Relaxed surfaces of Bi2MoO6 (Pca21)

Miller indices refer to the conventional cell with roughly a = 5.5 Å, b = 16.2 Å, c = 5.5 Å. A slab's termination, or an adsorbate's site, needn't be the most stable one. Unless it was free, the lattice is the bulk crystal's, which may come from another functional.

A (110) slab (16 Bi, 8 Mo and 48 O atoms), relaxed in r2SCAN with the first 28 atoms held:
72
Lattice="5.5507 0 0 0 17.2328 0 0 0 24.7503" pbc="T T F"
Bi 2.719 1.147 10.291
O 0.566 2.087 10.938
Mo 0.121 3.882 11.027
O 1.617 8.202 10.99
Mo 0.121 12.486 11.023
O 4.311 16.81 10.985
O 4.393 8.151 11.141
O 1.536 16.757 11.14
O 0.659 5.643 11.245
Bi 2.789 6.576 11.848
O 4.373 11.788 11.984
O 0.566 13.964 12.045
Bi 2.719 15.104 12.105
O 4.373 3.851 12.214
O 1.598 11.601 12.536
Bi 5.495 0.348 12.646
O 3.342 1.487 12.705
O 1.598 3.664 12.767
Bi 0.013 8.876 12.903
O 3.435 9.808 13.505
O 1.617 7.301 13.609
O 4.311 15.928 13.611
Mo 2.896 2.966 13.727
Mo 2.896 11.57 13.723
O 4.393 7.25 13.76
O 3.342 13.364 13.812
O 1.536 15.875 13.766
Bi 5.495 14.305 14.459
O 3.509 3.692 7.229
O 1.249 5.311 7.583
O 1.332 13.078 7.565
Bi 5.4 2.384 7.815
Bi 0.137 10.655 7.813
O 3.654 11.711 8.138
O 3.386 14.886 8.175
O 4.195 0.783 8.424
Mo 2.665 4.762 8.402
O 1.554 9.041 8.417
O 4.432 9.073 8.527
Mo 2.767 13.284 8.527
O 1.241 0.807 8.655
O 3.395 6.224 9.143
Bi 5.481 16.387 9.17
O 4.809 3.824 9.434
Bi 0.14 7.489 9.362
O 1.981 3.774 9.74
O 4.782 13.368 9.836
Bi 2.874 9.754 9.935
O 0.597 11.024 9.898
O 2.091 13.217 10.191
O 4.866 2.234 14.559
Bi 0.099 5.698 14.815
O 2.007 2.084 14.914
O 3.373 4.428 14.852
O 4.757 11.678 15.011
O 2.034 11.628 15.317
Bi 2.916 7.963 15.388
O 0.62 9.227 15.607
Bi 2.706 16.297 15.58
O 4.017 14.645 16.096
Mo 5.543 2.168 16.224
O 1.656 6.379 16.224
O 4.329 6.411 16.333
Mo 5.44 10.69 16.348
O 1.419 14.669 16.326
O 0.61 0.565 16.576
O 0.879 3.741 16.613
Bi 2.912 4.797 16.937
Bi 2.624 13.068 16.935
O 4.108 2.374 17.185
O 4.024 10.141 17.167
O 0.734 11.76 17.521

A (110) slab with H added as an adsorbate (16 Bi, 1 H, 8 Mo and 48 O atoms, net moment 0.6 μB), relaxed in r2SCAN with the first 49 atoms held:
73
Lattice="5.5507 0 0 0 17.2328 0 0 0 24.7503" pbc="T T F"
O 3.509 3.692 5.979
O 1.249 5.311 6.333
O 1.332 13.078 6.315
Bi 5.4 2.384 6.565
Bi 0.137 10.655 6.563
O 3.654 11.711 6.888
O 3.386 14.886 6.925
O 4.195 0.783 7.174
Mo 2.665 4.762 7.152
O 1.554 9.041 7.167
O 4.432 9.073 7.277
Mo 2.767 13.284 7.277
O 1.241 0.807 7.405
O 3.395 6.224 7.893
Bi 5.481 16.387 7.92
Bi 0.14 7.489 8.112
O 4.809 3.824 8.184
O 1.981 3.774 8.49
O 0.597 11.024 8.648
O 4.782 13.368 8.586
Bi 2.874 9.754 8.685
O 2.091 13.217 8.941
Bi 2.719 1.147 9.041
O 0.566 2.087 9.688
O 1.617 8.202 9.74
O 4.311 16.81 9.735
Mo 0.121 3.882 9.777
Mo 0.121 12.486 9.773
O 4.393 8.151 9.891
O 1.536 16.757 9.89
O 0.659 5.643 9.995
Bi 2.789 6.576 10.598
O 4.373 11.788 10.734
O 0.566 13.964 10.795
Bi 2.719 15.104 10.855
O 4.373 3.851 10.964
O 1.598 11.601 11.286
Bi 5.495 0.348 11.396
O 3.342 1.487 11.455
O 1.598 3.664 11.517
Bi 0.013 8.876 11.653
O 3.435 9.808 12.255
O 1.617 7.301 12.359
O 4.311 15.928 12.361
Mo 2.896 2.966 12.477
O 4.393 7.25 12.51
Mo 2.896 11.57 12.473
O 1.536 15.875 12.516
O 3.342 13.364 12.562
Bi 5.439 14.158 13.057
O 4.869 2.226 13.364
Bi 0.081 5.691 13.534
O 3.382 4.437 13.593
O 2.029 2.067 13.687
O 4.609 11.725 13.989
Bi 2.914 7.961 14.108
O 1.873 11.669 14.067
O 0.555 9.244 14.349
Bi 2.564 16.357 14.342
Mo 0.056 2.055 14.976
O 1.646 6.353 14.973
O 1.531 14.584 15.047
O 4.249 14.732 15.009
O 4.32 6.411 15.069
O 0.699 0.378 15.191
Mo 5.433 10.673 15.181
O 0.881 3.641 15.408
H 5 15.009 15.557
Bi 2.907 4.802 15.656
Bi 2.551 12.851 15.712
O 4.22 2.134 15.999
O 4.088 10.066 16.072
O 0.781 11.709 16.4

A (110) slab with H added as an adsorbate (16 Bi, 1 H, 8 Mo and 48 O atoms, net moment 0.3 μB), relaxed in r2SCAN with the first 49 atoms held:
73
Lattice="5.5507 0 0 0 17.2328 0 0 0 24.7503" pbc="T T F"
O 3.509 3.692 5.979
O 1.249 5.311 6.333
O 1.332 13.078 6.315
Bi 5.4 2.384 6.565
Bi 0.137 10.655 6.563
O 3.654 11.711 6.888
O 3.386 14.886 6.925
O 4.195 0.783 7.174
Mo 2.665 4.762 7.152
O 1.554 9.041 7.167
O 4.432 9.073 7.277
Mo 2.767 13.284 7.277
O 1.241 0.807 7.405
O 3.395 6.224 7.893
Bi 5.481 16.387 7.92
Bi 0.14 7.489 8.112
O 4.809 3.824 8.184
O 1.981 3.774 8.49
O 0.597 11.024 8.648
O 4.782 13.368 8.586
Bi 2.874 9.754 8.685
O 2.091 13.217 8.941
Bi 2.719 1.147 9.041
O 0.566 2.087 9.688
O 1.617 8.202 9.74
O 4.311 16.81 9.735
Mo 0.121 3.882 9.777
Mo 0.121 12.486 9.773
O 4.393 8.151 9.891
O 1.536 16.757 9.89
O 0.659 5.643 9.995
Bi 2.789 6.576 10.598
O 4.373 11.788 10.734
O 0.566 13.964 10.795
Bi 2.719 15.104 10.855
O 4.373 3.851 10.964
O 1.598 11.601 11.286
Bi 5.495 0.348 11.396
O 3.342 1.487 11.455
O 1.598 3.664 11.517
Bi 0.013 8.876 11.653
O 3.435 9.808 12.255
O 1.617 7.301 12.359
O 4.311 15.928 12.361
Mo 2.896 2.966 12.477
O 4.393 7.25 12.51
Mo 2.896 11.57 12.473
O 1.536 15.875 12.516
O 3.342 13.364 12.562
Bi 5.454 14.153 13.191
O 4.692 2.098 13.443
Bi 0.19 5.76 13.473
O 3.447 4.455 13.557
O 1.866 2.211 13.765
O 4.678 11.705 13.931
Bi 2.94 8.055 14.115
O 1.955 11.646 14.057
O 0.676 9.193 14.252
Bi 2.72 16.212 14.29
Mo 0.143 1.936 14.894
O 4.054 14.551 14.858
O 1.766 6.382 14.962
O 1.452 14.558 15.03
O 0.568 0.252 15.101
O 4.483 6.466 15.074
Mo 5.468 10.59 15.123
O 0.955 3.757 15.513
Bi 3.121 4.907 15.61
Bi 2.695 13.006 15.645
O 4.088 9.89 15.905
O 4.546 2.318 16.146
H 0.492 3.992 16.326
O 0.775 11.502 16.365

A (110) slab (16 Bi, 8 Mo and 48 O atoms), relaxed in r2SCAN with the first 49 atoms held:
72
Lattice="5.5507 0 0 0 17.2328 0 0 0 24.7503" pbc="T T F"
O 3.509 3.692 5.979
O 1.249 5.311 6.333
O 1.332 13.078 6.315
Bi 5.4 2.384 6.565
Bi 0.137 10.655 6.563
O 3.654 11.711 6.888
O 3.386 14.886 6.925
O 4.195 0.783 7.174
Mo 2.665 4.762 7.152
O 1.554 9.041 7.167
O 4.432 9.073 7.277
Mo 2.767 13.284 7.277
O 1.241 0.807 7.405
O 3.395 6.224 7.893
Bi 5.481 16.387 7.92
Bi 0.14 7.489 8.112
O 4.809 3.824 8.184
O 1.981 3.774 8.49
O 0.597 11.024 8.648
O 4.782 13.368 8.586
Bi 2.874 9.754 8.685
O 2.091 13.217 8.941
Bi 2.719 1.147 9.041
O 0.566 2.087 9.688
O 1.617 8.202 9.74
O 4.311 16.81 9.735
Mo 0.121 3.882 9.777
Mo 0.121 12.486 9.773
O 4.393 8.151 9.891
O 1.536 16.757 9.89
O 0.659 5.643 9.995
Bi 2.789 6.576 10.598
O 4.373 11.788 10.734
O 0.566 13.964 10.795
Bi 2.719 15.104 10.855
O 4.373 3.851 10.964
O 1.598 11.601 11.286
Bi 5.495 0.348 11.396
O 3.342 1.487 11.455
O 1.598 3.664 11.517
Bi 0.013 8.876 11.653
O 3.435 9.808 12.255
O 1.617 7.301 12.359
O 4.311 15.928 12.361
Mo 2.896 2.966 12.477
O 4.393 7.25 12.51
Mo 2.896 11.57 12.473
O 1.536 15.875 12.516
O 3.342 13.364 12.562
Bi 5.412 14.183 13.213
O 4.868 2.243 13.308
O 3.372 4.43 13.602
Bi 0.097 5.693 13.565
O 2.009 2.084 13.666
O 4.753 11.675 13.758
Bi 2.916 7.951 14.141
O 2.03 11.633 14.063
Bi 2.661 16.269 14.316
O 0.605 9.209 14.353
O 3.975 14.578 14.843
Mo 5.544 2.163 14.971
O 1.654 6.371 14.977
O 4.329 6.407 15.084
Mo 5.414 10.66 15.098
O 1.375 14.629 15.078
O 0.61 0.557 15.314
O 0.881 3.736 15.365
Bi 2.91 4.787 15.688
Bi 2.589 13.062 15.714
O 4.111 2.369 15.935
O 3.989 10.106 15.896
O 0.708 11.697 16.285

A (110) slab (16 Bi, 8 Mo and 48 O atoms), relaxed in HSE06+D4 with the first 49 atoms held:
72
Lattice="5.5507 0 0 0 17.2328 0 0 0 24.7503" pbc="T T F"
O 3.509 3.692 5.979
O 1.249 5.311 6.333
O 1.332 13.078 6.315
Bi 5.4 2.384 6.565
Bi 0.137 10.655 6.563
O 3.654 11.711 6.888
O 3.386 14.886 6.925
O 4.195 0.783 7.174
Mo 2.665 4.762 7.152
O 1.554 9.041 7.167
O 4.432 9.073 7.277
Mo 2.767 13.284 7.277
O 1.241 0.807 7.405
O 3.395 6.224 7.893
Bi 5.481 16.387 7.92
Bi 0.14 7.489 8.112
O 4.809 3.824 8.184
O 1.981 3.774 8.49
O 0.597 11.024 8.648
O 4.782 13.368 8.586
Bi 2.874 9.754 8.685
O 2.091 13.217 8.941
Bi 2.719 1.147 9.041
O 0.566 2.087 9.688
O 1.617 8.202 9.74
O 4.311 16.81 9.735
Mo 0.121 3.882 9.777
Mo 0.121 12.486 9.773
O 4.393 8.151 9.891
O 1.536 16.757 9.89
O 0.659 5.643 9.995
Bi 2.789 6.576 10.598
O 4.373 11.788 10.734
O 0.566 13.964 10.795
Bi 2.719 15.104 10.855
O 4.373 3.851 10.964
O 1.598 11.601 11.286
Bi 5.495 0.348 11.396
O 3.342 1.487 11.455
O 1.598 3.664 11.517
Bi 0.013 8.876 11.653
O 3.435 9.808 12.255
O 1.617 7.301 12.359
O 4.311 15.928 12.361
Mo 2.896 2.966 12.477
O 4.393 7.25 12.51
Mo 2.896 11.57 12.473
O 1.536 15.875 12.516
O 3.342 13.364 12.562
Bi 5.397 14.189 13.185
O 4.853 2.247 13.303
Bi 0.083 5.697 13.538
O 2.014 2.089 13.64
O 3.365 4.425 13.579
O 4.73 11.673 13.747
O 2.024 11.64 14.028
Bi 2.908 7.94 14.109
O 0.596 9.237 14.321
Bi 2.665 16.26 14.287
O 3.97 14.587 14.818
O 1.643 6.369 14.932
Mo 5.524 2.183 14.955
O 4.307 6.397 15.043
O 1.384 14.627 15.038
Mo 5.4 10.661 15.071
O 0.597 0.601 15.301
O 0.868 3.741 15.315
Bi 2.886 4.797 15.641
Bi 2.586 13.075 15.66
O 4.114 2.39 15.921
O 4 10.099 15.873
O 0.701 11.693 16.232

A (110) slab with H added as an adsorbate (16 Bi, 1 H, 8 Mo and 48 O atoms, net moment 1 μB), relaxed in HSE06+D4 with the first 49 atoms held:
73
Lattice="5.5507 0 0 0 17.2328 0 0 0 24.7503" pbc="T T F"
O 3.509 3.692 5.979
O 1.249 5.311 6.333
O 1.332 13.078 6.315
Bi 5.4 2.384 6.565
Bi 0.137 10.655 6.563
O 3.654 11.711 6.888
O 3.386 14.886 6.925
O 4.195 0.783 7.174
Mo 2.665 4.762 7.152
O 1.554 9.041 7.167
O 4.432 9.073 7.277
Mo 2.767 13.284 7.277
O 1.241 0.807 7.405
O 3.395 6.224 7.893
Bi 5.481 16.387 7.92
Bi 0.14 7.489 8.112
O 4.809 3.824 8.184
O 1.981 3.774 8.49
O 0.597 11.024 8.648
O 4.782 13.368 8.586
Bi 2.874 9.754 8.685
O 2.091 13.217 8.941
Bi 2.719 1.147 9.041
O 0.566 2.087 9.688
O 1.617 8.202 9.74
O 4.311 16.81 9.735
Mo 0.121 3.882 9.777
Mo 0.121 12.486 9.773
O 4.393 8.151 9.891
O 1.536 16.757 9.89
O 0.659 5.643 9.995
Bi 2.789 6.576 10.598
O 4.373 11.788 10.734
O 0.566 13.964 10.795
Bi 2.719 15.104 10.855
O 4.373 3.851 10.964
O 1.598 11.601 11.286
Bi 5.495 0.348 11.396
O 3.342 1.487 11.455
O 1.598 3.664 11.517
Bi 0.013 8.876 11.653
O 3.435 9.808 12.255
O 1.617 7.301 12.359
O 4.311 15.928 12.361
Mo 2.896 2.966 12.477
O 4.393 7.25 12.51
Mo 2.896 11.57 12.473
O 1.536 15.875 12.516
O 3.342 13.364 12.562
Bi 5.416 14.138 13.03
O 4.862 2.26 13.327
Bi 0.08 5.705 13.518
O 2.031 2.079 13.648
O 3.364 4.43 13.568
O 1.809 11.715 14.03
Bi 2.913 7.974 14.065
O 4.544 11.755 14.078
O 0.553 9.284 14.257
Bi 2.57 16.317 14.319
Mo 0.019 2.099 14.948
O 1.641 6.365 14.926
O 4.308 6.402 15.029
O 1.537 14.583 15.025
O 4.246 14.763 14.965
O 0.663 0.461 15.181
Mo 5.443 10.661 15.159
O 0.876 3.655 15.354
H 4.983 15.064 15.513
Bi 2.892 4.828 15.616
Bi 2.538 12.829 15.649
O 4.188 2.206 15.949
O 4.164 9.987 16.062
O 0.818 11.639 16.378
